Relaxed surfaces of BiSb3Te6 (R-3m)

Miller indices refer to the conventional cell with roughly a = 8.8 Å, c = 33.1 Å. A slab's termination, or an adsorbate's site, needn't be the most stable one. Unless it was free, the lattice is the bulk crystal's, which may come from another functional.

A (0001) slab with CO added as an adsorbate (Bi2COSb6Te12), relaxed in RPBE with the first 12 atoms held:
22
Lattice="8.6374 0 0 -4.3187 7.4802 0 0 0 21.9707" pbc="T T F"
Te 0 2.418 5.926
Te -2.225 6.271 5.926
Te 2.225 6.271 5.926
Te 4.319 2.493 5.972
Bi 0 4.987 7.646
Sb 2.151 1.242 7.687
Sb 6.487 1.242 7.687
Sb 4.319 4.997 7.687
Te 0 0 9.735
Te 4.319 0 9.735
Te -2.159 3.74 9.735
Te 2.159 3.74 9.735
Sb 0 2.483 11.782
Bi 4.318 2.494 11.814
Sb -2.169 6.239 11.781
Sb 2.168 6.238 11.781
Te 2.098 1.211 13.525
Te 6.539 1.211 13.524
Te 0 4.987 13.477
Te 4.319 5.058 13.525
C 6.678 1.05 18.151
O 7.715 0.64 18.388
